Relaxed crystal structures

La2Ni2I (Cmcm), relaxed in r2SCAN+rVV10:
{"group": "Cmcm", "cell": {"a": 4.082, "b": 7.225, "c": 17.504}, "sites": [["La", "8f", 0, 0.0398, 0.1034], ["Ni", "8f", 0, 0.336, 0.5007], ["I", "4c", 0, 0.3635, 0.25]]}

La2Co2I (P63/mmc), relaxed in r2SCAN+rVV10:
{"group": "P6_3/mmc", "cell": {"a": 4.095, "c": 17.896}, "sites": [["La", "4e", 0, 0, 0.1064], ["Co", "4f", "1/3", "2/3", 0.502], ["I", "2c", "1/3", "2/3", 0.25]]}

Y2Ni2I (Cmcm), relaxed in r2SCAN+rVV10:
{"group": "Cmcm", "cell": {"a": 3.972, "b": 6.882, "c": 16.654}, "sites": [["Y", "8f", 0, 0.0094, 0.1043], ["Ni", "8f", 0, 0.3336, 0.5023], ["I", "4c", 0, 0.3406, 0.25]]}

La2Ni2I (P21/m), relaxed in r2SCAN+rVV10:
{"group": "P2_1/m", "cell": {"a": 4.165, "b": 17.514, "c": 4.106, "beta": 120.44}, "sites": [["La", "4f", 0.0697, 0.1034, -0.0035], ["Ni", "4f", 0.3303, 0.5008, 0.6605], ["I", "2e", 0.3988, 0.25, 0.6724]]}

La2C2I (C2/m), relaxed in r2SCAN+rVV10:
{"group": "C2/m", "cell": {"a": 7.792, "b": 3.979, "c": 8.245, "beta": 110.84}, "sites": [["La", "4i", 0.208, 0, 0.1786], ["C", "4i", 0.4385, 0, 0.0412], ["I", "2c", 0, 0, 0.5]]}

La2C2I (C2/c), relaxed in r2SCAN+rVV10:
{"group": "C2/c", "cell": {"a": 16.029, "b": 4.317, "c": 6.966, "beta": 100.1}, "sites": [["La", "8f", 0.3412, 0.3004, 0.3442], ["C", "8f", 0.2741, 0.134, -0.0268], ["I", "4e", 0, 0.2907, 0.25]]}

La2Cu2I (P63/mmc), relaxed in r2SCAN+rVV10:
{"group": "P6_3/mmc", "cell": {"a": 4.25, "c": 17.343}, "sites": [["La", "4e", 0, 0, 0.1042], ["Cu", "4f", "1/3", "2/3", 0.5008], ["I", "2c", "1/3", "2/3", 0.25]]}
